Relaxed structures from a DFT study of these cases:
- HfCl4 adsorbed on a full inhibitor layer of benzenethiol (bound by PhSH + NH2* → C6H5S* + NH3; 3.4 per nm²) on amorphous Si3N4 with 4.3 NH2 and 4.3 NH per nm²
- the reaction N-H* + HfCl4 → N-HfCl3* + HCl at a full inhibitor layer of benzenethiol (bound by PhSH + NH2* → C6H5S* + NH3; 3.4 per nm²) on amorphous Si3N4 with 4.3 NH2 and 4.3 NH per nm²
- the reaction [C6H5S]* + HfCl4 → Cl* + [C6H5S]HfCl3 at a full inhibitor layer of benzenethiol (bound by PhSH + NH2* → C6H5S* + NH3; 3.4 per nm²) on amorphous Si3N4 with 4.3 NH2 and 4.3 NH per nm²
- HfCl4 adsorbed on a full inhibitor layer of benzenethiol (bound by PhSH + NH2* → C6H5S* + NH3; 3.4 per nm²), less one molecule per cell, on amorphous Si3N4 with 4.3 NH2 and 4.3 NH per nm²
- the reaction N-H* + HfCl4 → N-HfCl3* + HCl at a full inhibitor layer of benzenethiol (bound by PhSH + NH2* → C6H5S* + NH3; 3.4 per nm²), less one molecule per cell, on amorphous Si3N4 with 4.3 NH2 and 4.3 NH per nm²
- the reaction [C6H5S]* + HfCl4 → Cl* + [C6H5S]HfCl3 at a full inhibitor layer of benzenethiol (bound by PhSH + NH2* → C6H5S* + NH3; 3.4 per nm²), less one molecule per cell, on amorphous Si3N4 with 4.3 NH2 and 4.3 NH per nm²

They can include metastable forms and reference structures, such as a clean host or a free molecule. Learned potentials proposed many of the starting structures, and made any amorphous part.

A slab (C24Cl4H40HfN42S4Si31), relaxed in r2SCAN+rVV10 with the first 39 atoms held:
146
Lattice="10.7284 0 0 0.5929 10.8538 0 0 0 30" pbc="T T F"
H 2.188 4.547 6
H 5.754 2.33 6.18
H 10.494 4.261 6.169
H 3.997 7.335 6.398
H 6.981 8.052 6.417
H 3.483 2.948 6.589
H 6.258 10.457 6.727
H 5.228 4.859 6.786
Si 1.007 4.577 6.898
H 1.956 8.568 7.009
H 10.335 1.802 7.178
N 3.734 6.919 7.282
Si 5.192 1.868 7.478
N 3.711 2.662 7.536
N 8.811 6.255 7.483
H 2.967 10.382 7.474
N 5.474 0.144 7.553
H 8.732 0.884 7.606
H 11.187 8.916 7.608
N 0.959 6.191 7.706
Si 7.428 7.49 7.714
N 8.138 0.096 7.828
Si 4.791 5.75 7.882
Si 2.231 7.385 7.867
N 10.335 8.554 8.019
N 1.193 3.546 8.275
Si 10.277 6.88 8.401
N 3.258 10.443 8.433
Si 10.619 2.415 8.501
N 6.178 6.616 8.522
Si 6.697 0.455 8.707
N 6.376 2.136 8.839
Si 2.889 3.427 8.774
Si 9.291 9.658 8.783
Si 8.696 4.95 8.914
N 7.897 8.588 8.904
N 9.094 3.269 8.985
N 3.942 4.813 9.137
N 2.371 7.853 9.543
Si 2.259 0.801 9.616
N 0.539 1.136 9.551
Si 3.482 9.262 9.634
Si 7.491 3.026 9.846
N 9.802 5.958 9.772
N 7.273 4.736 9.893
N 3.059 2.282 10.022
N 4.982 8.644 10.024
Si 6.641 8.918 10.035
Si 6.422 6.195 10.209
N 7.106 10.528 10.345
N 9.644 10.524 10.316
Si 3.929 5.095 10.827
N 3.418 10.566 10.805
Si 10.522 0.282 10.898
Si 1.972 7.072 11.106
N 7.05 7.581 11.072
N 5.012 6.291 11.23
N 2.313 5.344 11.304
Si 10.061 5.756 11.425
N 7.768 2.447 11.473
Si 8.426 10.335 11.509
Si 3.649 2.456 11.648
Si 4.703 7.944 11.63
N 0.96 9.704 11.619
N 4.634 3.808 11.662
N 11.108 7.081 11.707
N 10.561 4.124 11.771
N 3.041 7.998 12.138
N 4.755 1.262 12.174
N 10.484 1.393 12.248
Si 4.384 10.708 12.244
Si 9.438 2.805 12.27
Si 1.452 4.245 12.388
Si 10.641 8.58 12.428
N 8.949 8.851 12.366
N 8.758 6.015 12.491
Si 7.948 7.478 12.486
Si 6.46 1.73 12.575
N 2.22 2.699 12.649
H 4.95 4.138 12.571
N 5.286 9.281 12.599
Si 2.14 9.357 12.837
N 7.401 0.362 12.921
H 8.55 5.267 13.154
Si 1.253 1.351 13.267
N 2.955 10.824 13.312
H 5.44 9.147 13.593
H 7.819 10.612 13.715
N 9.038 3.406 13.814
N 0.876 8.775 13.86
H 9.832 3.826 14.293
S 1.139 5.286 14.293
Cl 6.847 7.31 14.26
S 5.887 2.845 14.367
H 8.524 2.856 14.483
H 0.975 8.031 14.537
H 2.898 2.944 15.032
S 0.337 1.554 15.205
H 8.07 0.905 15.291
C 2.212 4.885 15.647
H 2.411 9.828 15.582
C 6.84 2.598 15.846
C 2.869 3.672 15.827
Cl 5.797 10.296 15.875
C 7.775 1.586 16.077
H 8.114 5.735 16.084
Cl 9.364 9.051 16.318
C 1.211 0.787 16.55
H 1.726 6.791 16.535
C 2.367 10.368 16.514
H 5.823 4.285 16.697
C 2.228 5.838 16.673
H 10.353 4.969 16.765
C 6.518 3.477 16.881
C 3.463 3.385 17.049
C 8.461 5.905 17.095
H 3.943 2.423 17.185
Hf 7.207 9.02 17.226
C 8.377 1.477 17.325
H 9.125 0.709 17.478
C 9.718 5.476 17.483
S 5.95 7.007 17.568
H 3.312 8.81 17.635
C 2.865 9.797 17.679
C 1.132 1.469 17.769
H 0.688 2.458 17.797
C 2.837 5.545 17.885
C 7.625 6.553 18.018
C 7.074 3.311 18.142
C 3.437 4.307 18.088
C 8.016 2.318 18.368
H 2.837 6.29 18.673
C 10.16 5.688 18.784
C 1.619 0.885 18.93
H 6.788 3.99 18.937
C 2.791 10.475 18.89
H 3.9 4.07 19.038
H 0.419 5.347 19.074
H 8.47 2.2 19.345
C 8.076 6.761 19.332
Cl 7.17 10.101 19.277
C 9.343 6.331 19.705
H 3.182 10.023 19.794
H 1.555 1.428 19.866
H 7.421 7.239 20.049
H 9.684 6.493 20.721

A slab (C18ClH35N42S3Si31), relaxed in r2SCAN+rVV10 with the first 39 atoms held:
130
Lattice="10.7284 0 0 0.5929 10.8538 0 0 0 30" pbc="T T F"
H 2.188 4.547 6
H 5.754 2.33 6.18
H 10.494 4.261 6.169
H 3.997 7.335 6.398
H 6.981 8.052 6.417
H 3.483 2.948 6.589
H 6.258 10.457 6.727
H 5.228 4.859 6.786
Si 1.007 4.577 6.898
H 1.956 8.568 7.009
H 10.335 1.802 7.178
N 3.734 6.919 7.282
Si 5.192 1.868 7.478
N 3.711 2.662 7.536
N 8.811 6.255 7.483
H 2.967 10.382 7.474
N 5.474 0.144 7.553
H 8.732 0.884 7.606
H 11.187 8.916 7.608
N 0.959 6.191 7.706
Si 7.428 7.49 7.714
N 8.138 0.096 7.828
Si 4.791 5.75 7.882
Si 2.231 7.385 7.867
N 10.335 8.554 8.019
N 1.193 3.546 8.275
Si 10.277 6.88 8.401
N 3.258 10.443 8.433
Si 10.619 2.415 8.501
N 6.178 6.616 8.522
Si 6.697 0.455 8.707
N 6.376 2.136 8.839
Si 2.889 3.427 8.774
Si 9.291 9.658 8.783
Si 8.696 4.95 8.914
N 7.897 8.588 8.904
N 9.094 3.269 8.985
N 3.942 4.813 9.137
N 2.371 7.853 9.543
Si 2.257 0.799 9.618
N 0.538 1.142 9.557
Si 3.48 9.261 9.636
Si 7.493 3.031 9.84
N 9.8 5.953 9.769
N 7.27 4.74 9.886
N 3.061 2.278 10.02
N 4.979 8.643 10.029
Si 6.638 8.92 10.037
Si 6.423 6.197 10.213
N 7.102 10.532 10.338
N 9.644 10.534 10.311
Si 3.935 5.083 10.829
N 3.405 10.561 10.81
Si 10.519 0.292 10.902
Si 1.977 7.063 11.098
N 7.035 7.587 11.091
N 5.013 6.282 11.234
N 2.321 5.338 11.305
Si 10.059 5.755 11.422
N 7.767 2.477 11.471
Si 8.423 10.333 11.502
Si 4.709 7.936 11.635
N 0.957 9.714 11.622
Si 3.639 2.445 11.652
N 4.633 3.793 11.672
N 11.107 7.083 11.668
N 10.561 4.123 11.778
N 3.037 7.992 12.137
N 4.736 1.245 12.187
N 10.481 1.394 12.262
Si 9.436 2.81 12.289
N 8.955 8.855 12.342
Si 4.366 10.694 12.253
Si 1.452 4.248 12.385
Si 10.636 8.572 12.388
Si 6.446 1.741 12.533
N 8.755 6.019 12.486
Si 7.949 7.487 12.505
H 4.873 4.107 12.61
N 5.271 9.274 12.612
N 2.216 2.695 12.651
Si 2.126 9.343 12.841
N 7.382 0.368 12.886
H 8.609 5.295 13.192
Si 1.244 1.357 13.281
N 2.931 10.812 13.33
H 5.497 9.148 13.592
H 7.938 10.697 13.748
N 9.076 3.396 13.842
N 0.856 8.713 13.843
S 1.172 5.22 14.31
Cl 6.957 7.411 14.331
S 6.117 2.885 14.357
H 8.33 3.032 14.416
H 9.851 3.743 14.395
H 0.969 7.882 14.412
H 3.947 1.05 14.983
H 2.966 7.356 15.012
C 2.705 5.229 15.217
S 0.418 1.605 15.276
C 6.021 1.437 15.397
C 4.837 0.712 15.498
C 3.325 6.451 15.487
H 2.712 3.124 15.588
C 3.19 4.068 15.814
H 1.22 9.632 15.799
H 8.091 1.558 16
C 7.161 1.008 16.084
H 4.462 9.85 16.322
C 5.392 10.402 16.256
C 4.391 6.509 16.374
C 1.31 0.673 16.513
H 4.86 7.465 16.579
C 1.755 10.142 16.589
C 4.252 4.136 16.707
C 6.527 9.969 16.931
C 7.704 10.705 16.851
C 4.854 5.354 16.993
H 4.613 3.224 17.172
H 8.595 10.374 17.371
H 2.016 2.435 17.527
H 6.497 9.059 17.52
C 1.94 1.356 17.555
H 5.685 5.403 17.687
H 2.139 8.369 17.728
C 2.26 9.446 17.681
C 2.444 0.652 18.643
C 2.905 10.124 18.71
H 2.933 1.192 19.445
H 3.294 9.58 19.563

A molecule (C6Cl3H5HfS), relaxed in r2SCAN+rVV10:
16
C6Cl3H5HfS
S -2.408 0.68 -0.465
C -0.904 -0.26 -0.196
C -0.558 -0.687 1.094
C 0.587 -1.445 1.29
C 1.391 -1.79 0.21
C 1.049 -1.379 -1.073
C -0.092 -0.619 -1.281
H -1.19 -0.418 1.929
H 0.85 -1.764 2.29
H 2.285 -2.381 0.368
H 1.673 -1.645 -1.916
H -0.364 -0.295 -2.277
Hf -0.867 2.464 -0.074
Cl -0.025 2.558 2.089
Cl 0.804 2.676 -1.673
Cl -2.229 4.305 -0.314

A slab (C18Cl4H37HfN43S3Si31), relaxed in r2SCAN+rVV10 with the first 39 atoms held:
137
Lattice="10.7284 0 0 0.5929 10.8538 0 0 0 27.5" pbc="T T F"
H 2.188 4.547 6
H 5.754 2.33 6.18
H 10.494 4.261 6.169
H 3.997 7.335 6.398
H 6.981 8.052 6.417
H 3.483 2.948 6.589
H 6.258 10.457 6.727
H 5.228 4.859 6.786
Si 1.007 4.577 6.898
H 1.956 8.568 7.009
H 10.335 1.802 7.178
N 3.734 6.919 7.282
Si 5.192 1.868 7.478
N 3.711 2.662 7.536
N 8.811 6.255 7.483
H 2.967 10.382 7.474
N 5.474 0.144 7.553
H 8.732 0.884 7.605
H 11.187 8.916 7.608
N 0.959 6.191 7.706
Si 7.428 7.49 7.714
N 8.138 0.096 7.828
Si 4.791 5.75 7.882
Si 2.231 7.385 7.867
N 10.335 8.554 8.019
N 1.193 3.546 8.275
Si 10.277 6.88 8.401
N 3.258 10.443 8.433
Si 10.619 2.415 8.501
N 6.178 6.616 8.522
Si 6.697 0.455 8.707
N 6.376 2.136 8.839
Si 2.889 3.427 8.774
Si 9.291 9.658 8.783
Si 8.696 4.95 8.914
N 7.897 8.588 8.904
N 9.094 3.269 8.985
N 3.942 4.813 9.137
N 2.371 7.853 9.543
Si 2.259 0.8 9.609
N 0.539 1.138 9.558
Si 3.481 9.26 9.63
Si 7.497 3.032 9.84
N 9.806 5.949 9.778
N 7.275 4.743 9.895
N 3.071 2.272 10.005
N 4.982 8.647 10.021
Si 6.642 8.921 10.041
Si 6.426 6.205 10.215
N 7.113 10.532 10.345
N 9.652 10.518 10.318
Si 3.928 5.098 10.824
N 3.41 10.562 10.793
Si 10.539 0.256 10.9
Si 1.962 7.084 11.113
N 7.04 7.594 11.094
N 5.008 6.293 11.227
N 2.316 5.354 11.327
Si 10.039 5.759 11.443
N 7.78 2.47 11.471
Si 8.433 10.322 11.515
Si 3.663 2.46 11.622
N 4.661 3.803 11.628
Si 4.698 7.944 11.627
N 0.972 9.68 11.623
N 11.094 7.081 11.704
N 10.524 4.117 11.816
N 3.038 8 12.147
N 4.749 1.253 12.166
Si 4.374 10.702 12.222
N 10.518 1.352 12.271
Si 9.463 2.757 12.303
Si 1.44 4.266 12.398
Si 10.641 8.573 12.441
N 8.958 8.853 12.373
Si 6.453 1.732 12.52
N 8.74 6.04 12.516
Si 7.908 7.51 12.549
N 2.244 2.728 12.609
H 4.93 4.117 12.558
N 5.279 9.284 12.593
N 7.391 0.372 12.897
Si 2.141 9.359 12.862
H 8.407 5.289 13.101
Si 1.306 1.382 13.232
N 2.96 10.836 13.296
H 5.453 9.148 13.585
H 7.949 10.705 13.762
N 0.869 8.793 13.878
N 9.218 3.084 13.962
S 6.126 2.99 14.268
H 9.365 4.017 14.32
S 0.94 5.157 14.316
S 6.717 7.406 14.353
H 8.507 2.6 14.491
H 3.781 4.28 14.481
H 0.973 8.112 14.617
H 5.028 0.245 14.651
H 10.787 2.4 14.812
N 0.901 1.796 14.906
H 1.639 2.43 15.22
H 7.647 4.843 15.287
C 3.568 5.009 15.252
C 2.303 5.574 15.357
C 5.482 0.586 15.57
C 6.029 1.865 15.648
C 7.897 6.945 15.608
Cl 9.094 0.275 15.825
C 8.135 5.601 15.886
H 5.538 4.929 16.073
C 4.552 5.362 16.166
H 8.28 8.974 16.195
C 2.03 6.478 16.387
C 8.479 7.931 16.398
H 1.038 6.902 16.483
Cl 2.818 10.103 16.541
H 5.685 9.608 16.602
C 6.094 10.608 16.683
Hf 0.416 0.661 16.892
C 6.537 2.322 16.866
H 6.955 3.318 16.942
C 8.966 5.245 16.94
H 9.165 4.199 17.147
C 4.287 6.255 17.196
C 3.016 6.806 17.307
C 9.298 7.57 17.462
C 9.545 6.229 17.734
Cl 0.896 2.781 17.798
C 6.022 0.202 17.89
H 5.064 6.513 17.906
C 6.519 1.496 17.981
H 2.786 7.503 18.103
H 9.743 8.346 18.073
H 10.191 5.948 18.558
H 6.628 10.403 18.753
H 6.923 1.861 18.918
Cl 11.04 10.585 18.953

A slab (C18Cl4H37HfN43S3Si31), relaxed in r2SCAN+rVV10 with the first 39 atoms held:
137
Lattice="10.7284 0 0 0.5929 10.8538 0 0 0 27.5" pbc="T T F"
H 2.188 4.547 6
H 5.754 2.33 6.18
H 10.494 4.261 6.169
H 3.997 7.335 6.398
H 6.981 8.052 6.417
H 3.483 2.948 6.589
H 6.258 10.457 6.727
H 5.228 4.859 6.786
Si 1.007 4.577 6.898
H 1.956 8.568 7.009
H 10.335 1.802 7.178
N 3.734 6.919 7.282
Si 5.192 1.868 7.478
N 3.711 2.662 7.536
N 8.811 6.255 7.483
H 2.967 10.382 7.474
N 5.474 0.144 7.553
H 8.732 0.884 7.605
H 11.187 8.916 7.608
N 0.959 6.191 7.706
Si 7.428 7.49 7.714
N 8.138 0.096 7.828
Si 4.791 5.75 7.882
Si 2.231 7.385 7.867
N 10.335 8.554 8.019
N 1.193 3.546 8.275
Si 10.277 6.88 8.401
N 3.258 10.443 8.433
Si 10.619 2.415 8.501
N 6.178 6.616 8.522
Si 6.697 0.455 8.707
N 6.376 2.136 8.839
Si 2.889 3.427 8.774
Si 9.291 9.658 8.783
Si 8.696 4.95 8.914
N 7.897 8.588 8.904
N 9.094 3.269 8.985
N 3.942 4.813 9.137
N 2.371 7.853 9.543
N 0.543 1.13 9.534
Si 2.262 0.8 9.61
Si 3.486 9.258 9.626
Si 7.495 3.032 9.839
N 9.801 5.957 9.778
N 7.271 4.74 9.889
N 3.049 2.287 10.03
N 4.983 8.637 10.018
Si 6.643 8.918 10.042
Si 6.428 6.202 10.217
N 7.106 10.532 10.34
N 9.645 10.531 10.31
Si 3.928 5.096 10.827
N 3.422 10.56 10.79
Si 10.534 0.27 10.876
Si 1.969 7.084 11.111
N 7.044 7.589 11.096
N 5.012 6.29 11.234
N 2.319 5.355 11.33
Si 10.05 5.766 11.437
N 7.773 2.471 11.471
Si 8.428 10.336 11.507
Si 4.702 7.944 11.629
N 0.977 9.696 11.595
Si 3.642 2.461 11.655
N 4.641 3.804 11.658
N 11.102 7.095 11.697
N 10.541 4.124 11.791
N 3.039 8.004 12.146
N 4.745 1.258 12.168
N 10.51 1.383 12.218
Si 4.384 10.702 12.221
Si 9.447 2.785 12.28
Si 1.435 4.276 12.406
Si 10.642 8.592 12.412
N 8.96 8.865 12.352
Si 6.444 1.741 12.526
N 8.742 6.03 12.498
Si 7.927 7.507 12.541
H 4.921 4.136 12.577
N 5.283 9.285 12.589
N 2.226 2.73 12.677
Si 2.146 9.372 12.838
N 7.385 0.378 12.9
Si 1.275 1.37 13.22
H 8.578 5.348 13.227
N 2.961 10.848 13.282
H 5.526 9.157 13.569
H 7.813 10.664 13.721
N 9.155 3.133 13.925
N 0.85 8.856 13.861
S 6.099 2.912 14.332
H 8.239 3.019 14.344
S 0.936 5.175 14.299
H 9.685 3.866 14.384
H 3.787 4.33 14.401
S 6.807 7.41 14.383
H 0.939 8.21 14.634
H 10.429 1.937 14.791
H 0.223 0.379 14.871
H 4.508 0.491 14.907
N 0.559 1.357 14.874
C 3.586 5.058 15.175
H 8.818 9.395 15.159
C 2.311 5.586 15.326
C 5.325 0.557 15.617
C 6.214 1.63 15.572
C 8.086 7.425 15.628
C 8.878 8.553 15.837
H 5.564 4.976 15.956
C 4.581 5.408 16.076
H 7.577 5.458 16.333
C 2.039 6.455 16.384
H 7.879 2.607 16.535
C 8.17 6.347 16.51
H 1.037 6.845 16.516
Cl 2.582 10.111 16.543
C 7.194 1.768 16.556
H 5.348 9.626 16.65
C 6.041 10.459 16.623
C 9.723 8.611 16.938
Hf 1.239 1.469 17.063
Cl 10.499 3.36 17.078
C 4.322 6.275 17.128
H 10.334 9.49 17.104
C 3.042 6.793 17.282
Cl 3.245 2.499 17.527
C 7.286 0.83 17.576
C 8.996 6.425 17.625
C 7.014 10.596 17.604
H 5.108 6.533 17.827
C 9.764 7.561 17.847
H 2.817 7.469 18.098
H 8.045 0.951 18.34
H 9.044 5.59 18.312
H 7.099 9.855 18.389
H 10.406 7.626 18.718
Cl 0.229 0.651 19.021

A slab (C18Cl4H37HfN43S3Si31), relaxed in r2SCAN+rVV10 with the first 39 atoms held:
137
Lattice="10.7284 0 0 0.5929 10.8538 0 0 0 27.5" pbc="T T F"
H 2.188 4.547 6
H 5.754 2.33 6.18
H 10.494 4.261 6.169
H 3.997 7.335 6.398
H 6.981 8.052 6.417
H 3.483 2.948 6.589
H 6.258 10.457 6.727
H 5.228 4.859 6.786
Si 1.007 4.577 6.898
H 1.956 8.568 7.009
H 10.335 1.802 7.178
N 3.734 6.919 7.282
Si 5.192 1.868 7.478
N 3.711 2.662 7.536
N 8.811 6.255 7.483
H 2.967 10.382 7.474
N 5.474 0.144 7.553
H 8.732 0.884 7.605
H 11.187 8.916 7.608
N 0.959 6.191 7.706
Si 7.428 7.49 7.714
N 8.138 0.096 7.828
Si 4.791 5.75 7.882
Si 2.231 7.385 7.867
N 10.335 8.554 8.019
N 1.193 3.546 8.275
Si 10.277 6.88 8.401
N 3.258 10.443 8.433
Si 10.619 2.415 8.501
N 6.178 6.616 8.522
Si 6.697 0.455 8.707
N 6.376 2.136 8.839
Si 2.889 3.427 8.774
Si 9.291 9.658 8.783
Si 8.696 4.95 8.914
N 7.897 8.588 8.904
N 9.094 3.269 8.985
N 3.942 4.813 9.137
N 2.371 7.853 9.543
N 0.534 1.129 9.548
Si 2.254 0.794 9.61
Si 3.491 9.254 9.621
Si 7.49 3.039 9.849
N 9.797 5.973 9.792
N 7.272 4.748 9.884
N 3.049 2.274 10.015
N 4.987 8.642 10.03
Si 6.644 8.916 10.039
Si 6.428 6.206 10.219
N 7.108 10.529 10.343
N 9.651 10.5 10.311
Si 3.926 5.096 10.826
N 3.412 10.545 10.783
Si 10.515 0.278 10.891
Si 1.969 7.07 11.11
N 7.04 7.599 11.106
N 5.01 6.288 11.227
N 2.307 5.348 11.311
N 7.761 2.514 11.49
Si 10.029 5.776 11.459
Si 8.428 10.298 11.505
Si 3.647 2.461 11.634
N 4.633 3.805 11.639
Si 4.721 7.937 11.641
N 0.954 9.712 11.661
N 10.529 4.14 11.814
N 0.386 7.085 11.76
N 4.752 1.255 12.136
N 3.042 7.986 12.145
N 10.479 1.386 12.239
Si 4.396 10.705 12.205
Si 9.428 2.804 12.317
Si 1.439 4.262 12.4
Si 10.642 8.587 12.448
N 8.972 8.841 12.369
Si 6.443 1.721 12.518
N 8.721 6.032 12.532
N 2.223 2.726 12.639
H 4.946 4.087 12.566
Si 7.9 7.507 12.576
N 5.267 9.28 12.62
Si 2.192 9.371 12.813
N 7.346 0.328 12.854
N 2.371 0.007 13.232
Si 1.268 1.368 13.193
H 8.562 5.326 13.243
H 5.291 9.165 13.632
H 7.764 0.096 13.748
N 9.14 3.185 13.947
N 0.931 8.782 13.946
S 6.104 2.894 14.294
S 0.984 5.205 14.316
H 9.704 3.899 14.397
S 6.716 7.512 14.384
H 1.153 7.876 14.372
H 8.336 2.909 14.495
N 0.767 1.339 14.875
H 6.877 10.799 14.921
H 10.638 1.873 15.034
H 3.447 6.571 15.067
H 1.494 1.727 15.479
C 5.36 1.808 15.502
C 7.517 6.388 15.508
H 9.441 7.352 15.5
Cl 9.454 10.492 15.644
C 5.714 0.471 15.667
C 2.068 5.052 15.714
H 5.701 5.295 15.787
Cl 3.327 9.307 15.812
C 3.124 5.943 15.89
C 8.84 6.548 15.905
C 6.729 5.403 16.097
Hf 1.052 10.056 16.052
H 4.265 3.464 16.337
C 4.565 2.432 16.466
H 0.789 3.599 16.661
C 1.633 4.267 16.784
C 5.954 10.651 16.827
C 9.371 5.689 16.858
H 6.266 9.619 16.943
C 7.26 4.565 17.068
C 3.707 6.077 17.144
H 10.397 5.82 17.167
H 4.499 6.803 17.285
C 8.592 4.696 17.439
Cl 0.595 8.227 17.448
H 6.634 3.802 17.516
C 4.202 1.737 17.614
C 4.62 0.429 17.814
Cl 0.777 0.709 17.864
C 2.224 4.406 18.032
H 9.018 4.038 18.188
C 3.256 5.319 18.217
H 3.59 2.229 18.357
H 4.933 10.753 18.716
H 1.856 3.811 18.86
H 3.699 5.449 19.197

A slab (C18H37N43S3Si31), relaxed in r2SCAN+rVV10 with the first 39 atoms held:
132
Lattice="10.7284 0 0 0.5929 10.8538 0 0 0 25" pbc="T T F"
H 2.188 4.547 6
H 5.754 2.33 6.18
H 10.494 4.261 6.169
H 3.997 7.335 6.398
H 6.981 8.052 6.418
H 3.483 2.948 6.589
H 6.258 10.457 6.727
H 5.228 4.859 6.786
Si 1.007 4.577 6.898
H 1.956 8.568 7.009
H 10.335 1.802 7.179
N 3.734 6.919 7.282
Si 5.192 1.868 7.478
N 3.711 2.662 7.536
N 8.811 6.255 7.483
H 2.967 10.382 7.474
N 5.474 0.144 7.553
H 8.732 0.884 7.606
H 11.187 8.916 7.608
N 0.959 6.191 7.706
Si 7.428 7.49 7.714
N 8.138 0.096 7.828
Si 4.791 5.75 7.882
Si 2.231 7.385 7.867
N 10.335 8.554 8.019
N 1.193 3.546 8.275
Si 10.277 6.88 8.401
N 3.258 10.443 8.433
Si 10.619 2.415 8.501
N 6.178 6.616 8.522
Si 6.697 0.455 8.707
N 6.376 2.136 8.839
Si 2.889 3.427 8.774
Si 9.291 9.658 8.783
Si 8.696 4.95 8.914
N 7.897 8.588 8.904
N 9.094 3.269 8.985
N 3.942 4.813 9.137
N 2.371 7.853 9.543
Si 2.262 0.802 9.613
N 0.544 1.143 9.555
Si 3.479 9.264 9.634
Si 7.487 3.034 9.844
N 9.799 5.956 9.778
N 7.273 4.743 9.892
N 3.074 2.274 10.009
N 4.981 8.648 10.024
Si 6.64 8.921 10.036
Si 6.424 6.202 10.214
N 7.115 10.531 10.343
N 9.662 10.525 10.301
Si 3.934 5.086 10.83
N 3.414 10.565 10.801
Si 10.533 0.284 10.903
Si 1.973 7.071 11.108
N 7.04 7.593 11.089
N 5.009 6.29 11.231
N 2.321 5.342 11.328
Si 10.043 5.762 11.438
N 7.747 2.475 11.479
Si 8.449 10.317 11.49
Si 3.652 2.452 11.636
N 4.652 3.794 11.644
Si 4.697 7.943 11.624
N 0.97 9.707 11.634
N 11.107 7.077 11.691
N 10.528 4.125 11.806
N 3.037 7.994 12.149
N 4.748 1.247 12.178
Si 4.365 10.7 12.247
N 10.482 1.387 12.253
Si 9.428 2.783 12.297
N 8.98 8.85 12.338
Si 1.441 4.235 12.382
Si 10.657 8.57 12.416
Si 6.445 1.709 12.529
N 8.744 6.036 12.513
Si 7.935 7.51 12.519
N 2.228 2.705 12.617
H 4.958 4.083 12.57
N 5.272 9.273 12.608
N 7.414 0.356 12.872
Si 2.138 9.365 12.868
H 8.535 5.3 13.182
Si 1.255 1.374 13.278
N 2.958 10.829 13.317
H 5.364 9.141 13.611
H 8.087 10.715 13.744
N 9.023 3.286 13.874
N 0.872 8.748 13.873
S 0.941 5.144 14.313
H 3.639 6.366 14.328
S 6.112 2.801 14.406
H 9.699 3.843 14.383
S 6.821 7.519 14.374
H 8.365 2.815 14.478
H 0.993 7.976 14.516
H 6.522 10.663 14.789
N 0.717 1.523 14.87
H 10.629 2.062 15.099
C 3.409 5.971 15.313
C 5.211 0.324 15.409
C 5.071 1.712 15.355
H 9.267 8.71 15.418
C 2.224 5.263 15.52
C 8.036 6.945 15.541
H 1.384 1.446 15.622
H 7.016 5.082 15.861
C 9.107 7.758 15.911
C 4.147 2.333 16.194
H 4.039 3.408 16.158
C 7.84 5.715 16.166
H 5.185 6.743 16.216
H 5.132 9.348 16.287
C 5.015 10.427 16.271
C 4.269 6.193 16.383
C 1.928 4.774 16.797
H 1.014 4.212 16.941
C 9.971 7.341 16.915
C 3.506 0.193 17.11
C 3.383 1.577 17.075
C 8.696 5.318 17.186
H 10.809 7.97 17.192
C 9.755 6.133 17.567
H 2.682 2.083 17.729
H 8.525 4.37 17.684
C 3.959 5.735 17.658
H 3.49 10.458 17.786
C 2.784 5.021 17.861
H 10.417 5.827 18.368
H 4.634 5.929 18.483
H 2.538 4.646 18.848
